Relaxed structures from a DFT study of Ga on Al's site at the antiphase boundary on (112) in RuAl (Pm-3m)

They can include metastable forms and reference structures, such as a clean host or a free molecule. Learned potentials proposed many of the starting structures, and made any amorphous part.

A guest at one site (Al79GaRu80), relaxed in r2SCAN:
160
Lattice="8.4377 0 0 0 10.334 0 0 -1.3438 24.4593" pbc="T T T"
Al 2.11 1.101 0.574
Al 6.328 1.101 0.574
Ru 2.109 3.685 0.576
Ru 6.329 3.685 0.576
Al 2.11 6.268 0.574
Al 6.328 6.268 0.574
Ru 2.109 8.852 0.576
Ru 6.328 8.852 0.576
Ru 0 1.965 1.792
Ru 4.219 1.965 1.793
Al 0 4.549 1.79
Al 4.219 4.549 1.789
Ru 0 7.132 1.793
Ru 4.219 7.132 1.793
Al 0 9.716 1.789
Al 4.219 9.716 1.79
Ru 2.11 0.244 3.011
Ru 6.328 0.244 3.011
Al 2.109 2.827 3.011
Al 6.328 2.827 3.011
Ru 2.109 5.411 3.01
Ru 6.328 5.411 3.01
Al 2.109 7.994 3.011
Al 6.328 7.994 3.011
Al 0 1.111 4.225
Al 4.219 1.111 4.227
Ru 0 3.692 4.227
Ru 4.219 3.692 4.226
Al 0 6.278 4.226
Al 4.219 6.278 4.226
Ru 0 8.861 4.226
Ru 4.219 8.86 4.226
Ru 2.109 1.979 5.447
Ru 6.329 1.979 5.447
Al 2.109 4.564 5.445
Al 6.328 4.564 5.445
Ru 2.11 7.146 5.447
Ru 6.328 7.146 5.447
Al 2.11 9.73 5.447
Al 6.328 9.73 5.447
Ru 0 0.267 6.655
Ru 4.219 0.265 6.658
Al 0 2.842 6.674
Al 4.219 2.842 6.669
Ru 0 5.432 6.656
Ru 4.219 5.431 6.657
Al 0 8.011 6.67
Al 4.219 8.008 6.67
Al 2.107 1.105 7.9
Al 6.331 1.105 7.9
Ru 2.109 3.701 7.87
Ru 6.328 3.701 7.87
Al 2.11 6.273 7.898
Al 6.328 6.273 7.898
Ru 2.112 8.868 7.874
Ru 6.326 8.868 7.874
Al 0 9.728 9.048
Ru 0 1.979 9.132
Ru 4.219 1.976 9.121
Al 0 4.569 9.054
Al 4.219 4.568 9.057
Ru 0 7.145 9.121
Ru 4.219 7.146 9.124
Al 4.219 9.736 9.061
Al 2.117 2.768 10.244
Al 6.321 2.768 10.244
Al 2.108 7.927 10.253
Al 6.329 7.927 10.253
Ru 2.103 0.177 10.465
Ru 6.335 0.177 10.465
Ru 2.109 5.348 10.458
Ru 6.329 5.348 10.458
Al 4.219 1.109 11.448
Al 0 6.295 11.449
Ga 0 1.143 11.493
Al 4.219 6.277 11.45
Ru 0 3.72 11.551
Ru 4.219 3.695 11.552
Ru 0 8.875 11.556
Ru 4.219 8.863 11.55
Ru 2.11 4.05 12.834
Ru 6.327 4.05 12.834
Ru 2.113 9.211 12.84
Ru 6.325 9.211 12.84
Al 2.107 1.466 12.939
Al 6.331 1.466 12.939
Al 2.111 6.635 12.941
Al 6.327 6.635 12.941
Ru 0 2.413 13.937
Ru 4.219 2.403 13.93
Ru 0 7.571 13.932
Ru 4.219 7.571 13.931
Al 0 -0.183 14.149
Al 4.219 -0.176 14.138
Al 0 4.993 14.137
Al 4.219 4.99 14.138
Ru 2.108 0.604 15.264
Ru 6.329 0.604 15.264
Al 2.11 3.182 15.332
Al 6.328 3.182 15.332
Ru 2.11 5.77 15.266
Ru 6.328 5.77 15.266
Al 2.11 8.347 15.335
Al 6.328 8.347 15.335
Al 0 1.478 16.492
Al 4.219 1.478 16.491
Ru 0 4.048 16.515
Ru 4.219 4.049 16.517
Al 0 6.643 16.492
Al 4.219 6.645 16.492
Ru 0 9.214 16.521
Ru 4.219 9.217 16.517
Al 2.11 -0.259 17.72
Al 6.328 -0.259 17.72
Ru 2.11 2.318 17.733
Ru 6.328 2.318 17.733
Al 2.109 4.907 17.719
Al 6.329 4.907 17.719
Ru 2.109 7.485 17.734
Ru 6.328 7.485 17.734
Ru 0 0.604 18.943
Ru 4.219 0.605 18.943
Al 0 3.187 18.943
Al 4.219 3.187 18.944
Ru 0 5.771 18.944
Ru 4.219 5.771 18.943
Al 0 8.353 18.946
Al 4.219 8.354 18.944
Al 2.109 1.472 20.164
Al 6.328 1.472 20.164
Ru 2.109 4.058 20.164
Ru 6.328 4.058 20.164
Al 2.11 6.639 20.164
Al 6.328 6.639 20.164
Ru 2.11 9.225 20.165
Ru 6.328 9.225 20.165
Al 0 -0.243 21.379
Al 4.219 -0.244 21.379
Ru 0 2.34 21.38
Ru 4.219 2.339 21.38
Al 0 4.923 21.38
Al 4.219 4.923 21.379
Ru 0 7.506 21.381
Ru 4.219 7.506 21.38
Ru 2.11 0.618 22.598
Ru 6.328 0.618 22.598
Al 2.109 3.201 22.601
Al 6.328 3.201 22.601
Ru 2.109 5.785 22.598
Ru 6.328 5.785 22.598
Al 2.11 8.368 22.601
Al 6.328 8.368 22.601
Ru 0 -1.102 23.814
Ru 4.219 -1.102 23.814
Al 0 1.482 23.816
Al 4.219 1.482 23.817
Ru 0 4.065 23.814
Ru 4.219 4.065 23.814
Al 0 6.648 23.817
Al 4.219 6.649 23.817

A guest at one site (Al79GaRu80), relaxed in r2SCAN:
160
Lattice="8.4377 0 0 0 10.334 0 0 -1.3438 24.4593" pbc="T T T"
Al 2.109 1.102 0.574
Al 6.328 1.102 0.574
Ru 2.109 3.685 0.576
Ru 6.328 3.685 0.576
Al 2.109 6.268 0.575
Al 6.328 6.268 0.574
Ru 2.109 8.852 0.576
Ru 6.328 8.852 0.576
Ru 0 1.965 1.793
Ru 4.219 1.965 1.793
Al 0 4.549 1.79
Al 4.219 4.549 1.79
Ru 0 7.132 1.793
Ru 4.219 7.132 1.793
Al 0 9.716 1.79
Al 4.219 9.716 1.79
Ru 2.109 0.244 3.011
Ru 6.328 0.244 3.01
Al 2.109 2.827 3.01
Al 6.328 2.827 3.011
Ru 2.109 5.41 3.012
Ru 6.328 5.41 3.01
Al 2.109 7.994 3.011
Al 6.328 7.994 3.011
Al 0 1.11 4.226
Al 4.219 1.11 4.226
Ru 0 3.691 4.227
Ru 4.219 3.691 4.227
Al 0 6.278 4.225
Al 4.219 6.278 4.225
Ru 0 8.859 4.227
Ru 4.219 8.859 4.227
Ru 2.109 1.979 5.444
Ru 6.328 1.978 5.448
Al 6.328 4.562 5.445
Ru 2.109 7.145 5.447
Ru 6.328 7.144 5.446
Al 2.109 9.731 5.447
Al 6.328 9.728 5.446
Al 2.109 4.56 5.452
Ru 4.222 0.264 6.657
Ru 8.435 0.264 6.657
Al 0.003 2.841 6.673
Al 4.216 2.841 6.673
Ru 0 5.43 6.653
Ru 4.219 5.43 6.653
Al -0.001 8.008 6.67
Al 4.219 8.008 6.67
Al 2.109 1.096 7.887
Al 6.328 1.104 7.903
Ru 2.109 3.698 7.884
Ru 6.328 3.696 7.87
Al 2.109 6.269 7.897
Al 6.328 6.271 7.895
Ru 2.109 8.864 7.873
Ru 6.328 8.866 7.874
Al 4.231 4.576 9.05
Al 8.426 4.576 9.05
Ru 0.007 1.98 9.13
Ru 4.212 1.98 9.13
Ru 0 7.146 9.124
Ru 4.219 7.146 9.124
Al 0.001 9.735 9.057
Al 4.218 9.735 9.057
Al 6.328 2.754 10.247
Ga 2.109 2.758 10.293
Al 2.109 7.923 10.253
Al 6.328 7.924 10.251
Ru 2.109 0.171 10.463
Ru 6.328 0.175 10.456
Ru 2.109 5.344 10.457
Ru 6.328 5.345 10.457
Al 0 6.277 11.45
Al 4.218 6.277 11.45
Al 4.225 1.101 11.459
Al 8.432 1.101 11.459
Ru 4.226 3.7 11.55
Ru 8.43 3.7 11.55
Ru 0 8.86 11.554
Ru 4.219 8.86 11.554
Ru 2.109 4.053 12.835
Ru 6.328 4.057 12.835
Ru 2.109 9.218 12.84
Ru 6.328 9.224 12.836
Al 6.328 1.476 12.944
Al 2.109 6.638 12.939
Al 6.328 6.645 12.938
Al 2.109 1.462 12.952
Ru 0.002 2.406 13.928
Ru 4.217 2.406 13.928
Ru 0.001 7.575 13.932
Ru 4.218 7.575 13.932
Al 0 -0.175 14.142
Al 4.219 -0.175 14.142
Al 0.003 4.993 14.135
Al 4.216 4.993 14.135
Ru 2.109 0.605 15.273
Ru 6.328 0.607 15.267
Al 2.109 3.185 15.332
Al 6.328 3.184 15.331
Ru 2.109 5.774 15.265
Ru 6.328 5.773 15.262
Al 2.109 8.35 15.335
Al 6.328 8.351 15.332
Al -0.001 1.48 16.492
Al 4.219 1.48 16.492
Ru 0 4.051 16.515
Ru 4.219 4.051 16.515
Al 0 6.646 16.491
Al 4.219 6.646 16.491
Ru 0 9.217 16.518
Ru 4.219 9.217 16.518
Al 2.109 -0.258 17.722
Al 6.328 -0.257 17.72
Ru 2.109 2.321 17.733
Ru 6.328 2.321 17.733
Al 2.109 4.91 17.719
Al 6.328 4.91 17.718
Ru 2.109 7.486 17.734
Ru 6.328 7.487 17.733
Ru 0 0.606 18.944
Ru 4.219 0.606 18.944
Al 0 3.189 18.944
Al 4.219 3.189 18.944
Ru 0 5.773 18.943
Ru 4.219 5.773 18.943
Al 0 8.355 18.945
Al 4.219 8.355 18.945
Ru 2.109 -1.108 20.165
Ru 6.328 -1.108 20.164
Al 2.109 1.474 20.164
Al 6.328 1.474 20.164
Ru 2.109 4.06 20.164
Ru 6.328 4.06 20.164
Al 2.109 6.641 20.164
Al 6.328 6.641 20.164
Al 0 -0.243 21.379
Al 4.219 -0.243 21.379
Ru 0 2.341 21.38
Ru 4.219 2.341 21.38
Al 0 4.924 21.379
Al 4.219 4.924 21.379
Ru 0 7.508 21.38
Ru 4.219 7.508 21.38
Ru 2.109 0.619 22.597
Ru 6.328 0.619 22.597
Al 2.109 3.202 22.6
Al 6.328 3.202 22.601
Ru 2.109 5.785 22.598
Ru 6.328 5.786 22.598
Al 2.109 8.369 22.601
Al 6.328 8.369 22.601
Ru 0 -1.101 23.814
Ru 4.219 -1.101 23.814
Al 0 1.482 23.816
Al 4.219 1.482 23.816
Ru 0 4.066 23.814
Ru 4.219 4.066 23.814
Al 0 6.65 23.816
Al 4.219 6.65 23.816

A guest at one site (Al79GaRu80), relaxed in r2SCAN:
160
Lattice="8.4377 0 0 0 10.334 0 0 -1.3438 24.4593" pbc="T T T"
Al 2.109 1.101 0.574
Al 6.328 1.101 0.574
Ru 2.11 3.684 0.576
Ru 6.328 3.684 0.576
Al 2.109 6.268 0.574
Al 6.328 6.268 0.574
Ru 2.109 8.852 0.576
Ru 6.329 8.852 0.576
Ru 0 1.964 1.793
Ru 4.219 1.964 1.792
Al 0 4.548 1.788
Al 4.219 4.547 1.789
Ru 0 7.131 1.794
Ru 4.219 7.131 1.793
Al 0 9.715 1.79
Al 4.219 9.715 1.789
Ru 2.109 0.242 3.011
Ru 6.328 0.242 3.011
Al 2.11 2.825 3.01
Al 6.328 2.825 3.01
Ru 2.109 5.408 3.01
Ru 6.328 5.408 3.01
Al 2.109 7.992 3.01
Al 6.329 7.992 3.01
Al 0 1.108 4.227
Al 4.219 1.106 4.225
Ru 0 3.69 4.223
Ru 4.219 3.689 4.226
Al 0 6.273 4.23
Al 4.219 6.274 4.226
Ru 0 8.856 4.227
Ru 4.219 8.854 4.225
Ru 2.114 1.974 5.445
Ru 6.324 1.974 5.445
Al 2.108 4.558 5.447
Al 6.33 4.558 5.447
Ru 2.109 7.141 5.443
Ru 6.329 7.141 5.443
Al 2.11 9.725 5.446
Al 6.327 9.725 5.446
Ru 0 0.254 6.657
Ru 4.219 0.258 6.657
Al 0 2.823 6.656
Al 4.219 2.838 6.674
Ru 0 5.42 6.666
Ru 4.219 5.422 6.654
Al 0 7.999 6.672
Al 4.219 8.002 6.669
Al 2.108 1.101 7.896
Al 6.33 1.101 7.896
Ru 2.103 3.699 7.878
Ru 6.335 3.699 7.878
Al 2.121 6.277 7.889
Al 6.316 6.277 7.889
Ru 2.109 8.865 7.874
Ru 6.329 8.865 7.874
Ru 0 1.975 9.126
Ru 4.219 1.969 9.12
Ga 0 4.561 9.072
Al 4.219 4.559 9.056
Ru 0 7.132 9.126
Ru 4.219 7.14 9.125
Al 0 9.727 9.057
Al 4.219 9.727 9.057
Al 2.12 2.743 10.26
Al 6.317 2.743 10.26
Al 2.108 7.92 10.251
Al 6.33 7.92 10.251
Ru 2.11 0.17 10.457
Ru 6.328 0.17 10.457
Ru 2.109 5.339 10.46
Ru 6.328 5.339 10.46
Al 4.219 6.271 11.45
Al 0 1.105 11.451
Al 4.219 1.105 11.45
Ru 0 3.693 11.549
Al 0 6.279 11.465
Ru 4.219 3.694 11.555
Ru 0 8.861 11.552
Ru 4.219 8.859 11.553
Ru 2.108 4.06 12.838
Ru 6.329 4.06 12.838
Ru 2.109 9.227 12.837
Ru 6.328 9.227 12.837
Al 2.111 1.479 12.941
Al 6.327 1.479 12.941
Al 2.113 6.646 12.941
Al 6.325 6.646 12.941
Ru 0 2.413 13.929
Ru 4.219 2.413 13.934
Ru 0 7.579 13.932
Ru 4.219 7.581 13.935
Al 0 -0.169 14.139
Al 4.219 -0.168 14.14
Al 0 4.997 14.14
Al 4.219 4.999 14.139
Ru 2.109 0.612 15.266
Ru 6.329 0.612 15.266
Al 2.109 3.189 15.333
Al 6.329 3.189 15.333
Ru 2.109 5.779 15.267
Ru 6.329 5.779 15.267
Al 2.109 8.357 15.334
Al 6.328 8.357 15.334
Al 0 1.484 16.493
Al 4.219 1.484 16.493
Ru 0 4.055 16.518
Ru 4.219 4.055 16.517
Al 0 6.651 16.493
Al 4.219 6.651 16.493
Ru 0 9.222 16.517
Ru 4.219 9.222 16.518
Al 2.109 -0.253 17.72
Al 6.328 -0.253 17.72
Ru 2.109 2.324 17.734
Ru 6.328 2.324 17.734
Al 2.11 4.914 17.72
Al 6.328 4.914 17.72
Ru 2.11 7.492 17.734
Ru 6.328 7.492 17.734
Ru 0 0.609 18.944
Ru 4.219 0.609 18.944
Al 0 3.192 18.945
Al 4.219 3.192 18.944
Ru 0 5.776 18.944
Ru 4.219 5.776 18.944
Al 0 8.359 18.944
Al 4.219 8.359 18.945
Ru 2.109 -1.105 20.164
Ru 6.328 -1.105 20.164
Al 2.109 1.476 20.164
Al 6.328 1.476 20.164
Ru 2.11 4.062 20.164
Ru 6.328 4.062 20.164
Al 2.11 6.643 20.165
Al 6.328 6.643 20.165
Al 0 -0.241 21.38
Al 4.219 -0.241 21.38
Ru 0 2.342 21.38
Ru 4.219 2.343 21.38
Al 0 4.926 21.379
Al 4.219 4.926 21.38
Ru 0 7.509 21.38
Ru 4.219 7.509 21.381
Ru 2.109 0.62 22.598
Ru 6.328 0.62 22.598
Al 2.109 3.203 22.601
Al 6.328 3.203 22.601
Ru 2.109 5.787 22.598
Ru 6.329 5.787 22.598
Al 2.109 8.37 22.601
Al 6.328 8.37 22.601
Ru 0 -1.101 23.815
Ru 4.219 -1.101 23.814
Al 0 1.483 23.816
Al 4.219 1.482 23.816
Ru 0 4.066 23.814
Ru 4.219 4.066 23.814
Al 0 6.65 23.817
Al 4.219 6.65 23.817

A guest at one site (Al79GaRu80), relaxed in r2SCAN:
160
Lattice="8.4377 0 0 0 10.334 0 0 -1.3438 24.4593" pbc="T T T"
Al 2.107 1.103 0.574
Al 6.331 1.103 0.574
Ru 2.104 3.687 0.58
Ru 6.334 3.687 0.58
Al 2.122 6.279 0.566
Al 6.315 6.279 0.566
Ru 2.109 8.855 0.577
Ru 6.329 8.855 0.577
Ru 0 1.97 1.794
Ru 4.219 1.962 1.788
Ga 0 4.548 1.789
Al 4.219 4.547 1.79
Ru 0 7.124 1.793
Ru 4.219 7.132 1.798
Al 0 9.715 1.79
Al 4.219 9.714 1.79
Ru 2.109 0.238 3.01
Ru 6.329 0.238 3.01
Al 2.123 2.813 3.019
Al 6.315 2.813 3.019
Ru 2.104 5.405 3.007
Ru 6.334 5.405 3.007
Al 2.107 7.989 3.012
Al 6.331 7.989 3.012
Al 0 1.11 4.226
Al 4.219 1.108 4.227
Ru 0 3.691 4.219
Ru 4.219 3.693 4.23
Al 0 6.285 4.242
Al 4.219 6.273 4.225
Ru 0 8.859 4.227
Ru 4.219 8.856 4.225
Al 2.107 4.559 5.446
Al 6.33 4.559 5.446
Ru 2.113 7.142 5.448
Ru 6.324 7.142 5.448
Al 2.111 9.726 5.447
Al 6.327 9.726 5.447
Ru 2.109 1.974 5.451
Ru 6.329 1.974 5.451
Ru 0 0.258 6.656
Ru 4.219 0.259 6.658
Al 0 2.837 6.669
Al 4.219 2.835 6.672
Ru 0 5.424 6.661
Ru 4.219 5.425 6.657
Al 0 8.002 6.671
Al 4.219 8.004 6.673
Al 2.109 1.098 7.9
Al 6.329 1.098 7.9
Ru 2.11 3.695 7.874
Ru 6.328 3.695 7.874
Al 2.11 6.266 7.899
Al 6.328 6.266 7.899
Ru 2.109 8.861 7.873
Ru 6.328 8.861 7.873
Ru 0 1.971 9.125
Ru 4.219 1.971 9.125
Al 0 4.559 9.059
Al 4.219 4.56 9.058
Ru 0 7.137 9.125
Ru 4.219 7.138 9.125
Al 0 9.727 9.057
Al 4.219 9.727 9.058
Al 2.11 2.752 10.251
Al 6.328 2.752 10.251
Al 2.109 7.919 10.251
Al 6.329 7.919 10.251
Ru 2.109 0.17 10.457
Ru 6.329 0.17 10.457
Ru 2.109 5.337 10.458
Ru 6.328 5.337 10.458
Al 0 1.102 11.451
Al 4.219 1.101 11.451
Al 0 6.269 11.451
Al 4.219 6.268 11.452
Ru 0 3.69 11.554
Ru 4.219 3.689 11.554
Ru 0 8.857 11.554
Ru 4.219 8.856 11.554
Ru 2.109 4.061 12.837
Ru 6.328 4.061 12.837
Ru 2.11 9.228 12.837
Ru 6.328 9.228 12.837
Al 2.109 1.482 12.94
Al 6.328 1.482 12.94
Al 2.11 6.649 12.94
Al 6.328 6.649 12.94
Ru 0 2.414 13.934
Ru 4.219 2.414 13.934
Ru 0 7.581 13.934
Ru 4.219 7.581 13.934
Al 0 -0.168 14.14
Al 4.219 -0.168 14.14
Al 0 4.999 14.139
Al 4.219 4.999 14.139
Ru 2.109 0.613 15.266
Ru 6.328 0.613 15.266
Al 2.109 3.19 15.333
Al 6.328 3.19 15.333
Ru 2.109 5.78 15.266
Ru 6.328 5.78 15.266
Al 2.11 8.358 15.333
Al 6.328 8.358 15.333
Al 0 1.485 16.493
Al 4.219 1.485 16.492
Ru 0 4.056 16.516
Ru 4.219 4.056 16.517
Al 0 6.651 16.493
Al 4.219 6.652 16.493
Ru 0 9.223 16.517
Ru 4.219 9.223 16.517
Al 2.109 -0.253 17.719
Al 6.328 -0.253 17.719
Ru 2.11 2.325 17.734
Ru 6.328 2.325 17.734
Al 2.109 4.915 17.719
Al 6.328 4.915 17.719
Ru 2.109 7.492 17.733
Ru 6.329 7.492 17.733
Ru 0 0.611 18.944
Ru 4.219 0.61 18.943
Al 0 3.193 18.942
Al 4.219 3.192 18.944
Ru 0 5.777 18.944
Ru 4.219 5.777 18.944
Al 0 8.36 18.945
Al 4.219 8.359 18.944
Ru 2.109 -1.104 20.165
Ru 6.328 -1.104 20.165
Al 2.11 1.477 20.164
Al 6.328 1.477 20.164
Ru 2.109 4.062 20.164
Ru 6.328 4.062 20.164
Al 2.109 6.644 20.163
Al 6.329 6.644 20.163
Al 0 -0.24 21.38
Al 4.219 -0.242 21.378
Ru 0 2.344 21.376
Ru 4.219 2.343 21.38
Al 0 4.926 21.381
Al 4.219 4.926 21.379
Ru 0 7.51 21.381
Ru 4.219 7.508 21.38
Ru 2.113 0.619 22.596
Ru 6.325 0.619 22.596
Al 2.107 3.202 22.601
Al 6.33 3.202 22.601
Ru 2.109 5.787 22.594
Ru 6.329 5.787 22.594
Al 2.111 8.37 22.6
Al 6.327 8.37 22.6
Ru 0 -1.105 23.814
Ru 4.219 -1.101 23.815
Al 0 1.472 23.801
Al 4.219 1.484 23.819
Ru 0 4.063 23.82
Ru 4.219 4.062 23.812
Al 0 6.647 23.817
Al 4.219 6.648 23.817

A guest at one site (Al79GaRu80), relaxed in r2SCAN:
160
Lattice="8.4377 0 0 0 10.334 0 0 -1.3438 24.4593" pbc="T T T"
Ga 2.109 1.101 0.574
Al 6.328 1.101 0.574
Ru 2.109 3.678 0.576
Ru 6.328 3.686 0.581
Al 2.109 6.268 0.574
Al 6.328 6.268 0.574
Ru 2.109 8.858 0.577
Ru 6.328 8.85 0.572
Ru 0.006 1.961 1.79
Ru 4.213 1.961 1.79
Al 0.002 4.545 1.791
Al 4.217 4.545 1.791
Ru 0 7.127 1.792
Ru 4.218 7.127 1.792
Al 4.232 9.703 1.798
Al 8.424 9.703 1.798
Ru 2.109 0.243 3.004
Ru 6.328 0.245 3.014
Al 2.109 2.835 3.027
Al 6.328 2.823 3.009
Ru 2.109 5.412 3.011
Ru 6.328 5.408 3.01
Al 2.109 7.994 3.011
Al 6.328 7.993 3.011
Al 0.002 1.108 4.226
Al 4.217 1.108 4.226
Ru 4.223 3.689 4.228
Ru 8.434 3.689 4.228
Al 4.22 6.275 4.227
Al 8.436 6.275 4.227
Ru 0 8.855 4.23
Ru 4.218 8.855 4.23
Ru 6.328 1.974 5.447
Al 2.109 4.558 5.446
Al 6.328 4.56 5.448
Ru 2.109 7.141 5.446
Ru 6.328 7.142 5.448
Al 2.109 9.727 5.444
Al 6.328 9.725 5.447
Ru 2.109 1.973 5.451
Ru 0 0.259 6.657
Ru 4.219 0.259 6.657
Al -0.001 2.836 6.672
Al 4.219 2.836 6.672
Ru 0 5.425 6.657
Ru 4.219 5.425 6.657
Al 0.001 8.002 6.673
Al 4.218 8.002 6.673
Al 2.109 1.098 7.9
Al 6.328 1.099 7.899
Ru 2.109 3.694 7.874
Ru 6.328 3.695 7.874
Al 2.109 6.266 7.898
Al 6.328 6.266 7.899
Ru 2.109 8.862 7.874
Ru 6.328 8.862 7.874
Ru 0 1.972 9.125
Ru 4.219 1.972 9.125
Al 0 4.561 9.058
Al 4.219 4.561 9.058
Ru 0 7.138 9.125
Ru 4.219 7.138 9.125
Al 0 9.728 9.058
Al 4.219 9.728 9.058
Al 2.109 2.752 10.252
Al 6.328 2.752 10.252
Al 2.109 7.919 10.251
Al 6.328 7.919 10.251
Ru 2.109 0.171 10.458
Ru 6.328 0.17 10.457
Ru 2.109 5.338 10.457
Ru 6.328 5.338 10.457
Al 0 1.102 11.452
Al 4.219 1.102 11.452
Al 0 6.269 11.452
Al 4.219 6.269 11.452
Ru 0 3.69 11.554
Ru 4.219 3.69 11.554
Ru 0 8.857 11.554
Ru 4.219 8.857 11.554
Ru 2.109 4.061 12.837
Ru 6.328 4.061 12.837
Ru 2.109 9.227 12.837
Ru 6.328 9.228 12.837
Al 2.109 1.481 12.939
Al 6.328 1.482 12.94
Al 2.109 6.648 12.94
Al 6.328 6.649 12.939
Ru 0 2.413 13.933
Ru 4.219 2.413 13.933
Ru 0 7.58 13.933
Ru 4.219 7.58 13.933
Al 0 -0.168 14.139
Al 4.219 -0.168 14.139
Al 0 4.999 14.139
Al 4.219 4.999 14.139
Ru 2.109 0.613 15.265
Ru 6.328 0.612 15.266
Al 2.109 3.19 15.333
Al 6.328 3.19 15.333
Ru 2.109 5.779 15.266
Ru 6.328 5.779 15.266
Al 2.109 8.357 15.333
Al 6.328 8.357 15.333
Al 0 1.484 16.493
Al 4.219 1.484 16.493
Ru 0 4.056 16.516
Ru 4.219 4.056 16.516
Al 0 6.651 16.493
Al 4.219 6.651 16.493
Ru 0 9.222 16.517
Ru 4.219 9.222 16.517
Al 2.109 -0.252 17.718
Al 6.328 -0.252 17.719
Ru 2.109 2.325 17.734
Ru 6.328 2.325 17.734
Al 2.109 4.915 17.72
Al 6.328 4.915 17.719
Ru 2.109 7.493 17.734
Ru 6.328 7.492 17.733
Ru 0 0.609 18.944
Ru 4.219 0.609 18.944
Al 0.001 3.193 18.943
Al 4.218 3.193 18.943
Ru 0 5.777 18.944
Ru 4.219 5.777 18.944
Al 0 8.359 18.944
Al 4.219 8.359 18.944
Ru 2.109 -1.103 20.16
Ru 6.328 -1.105 20.164
Al 2.109 1.476 20.166
Al 6.328 1.477 20.164
Ru 2.109 4.063 20.165
Ru 6.328 4.061 20.163
Al 2.109 6.644 20.165
Al 6.328 6.642 20.163
Al 0.002 -0.242 21.38
Al 4.217 -0.242 21.38
Ru 0 2.342 21.377
Ru 4.218 2.342 21.377
Al 4.22 4.925 21.379
Al 8.436 4.925 21.379
Ru 4.223 7.508 21.379
Ru 8.434 7.508 21.379
Ru 2.109 0.617 22.604
Ru 6.328 0.616 22.595
Al 2.109 3.201 22.601
Al 6.328 3.202 22.601
Ru 2.109 5.783 22.597
Ru 6.328 5.787 22.599
Al 2.109 8.359 22.585
Al 6.328 8.372 22.603
Ru 0.006 -1.098 23.818
Ru 4.213 -1.098 23.818
Al 4.232 1.494 23.809
Al 8.425 1.494 23.809
Ru 0 4.069 23.815
Ru 4.219 4.069 23.815
Al 0.002 6.652 23.816
Al 4.217 6.652 23.816
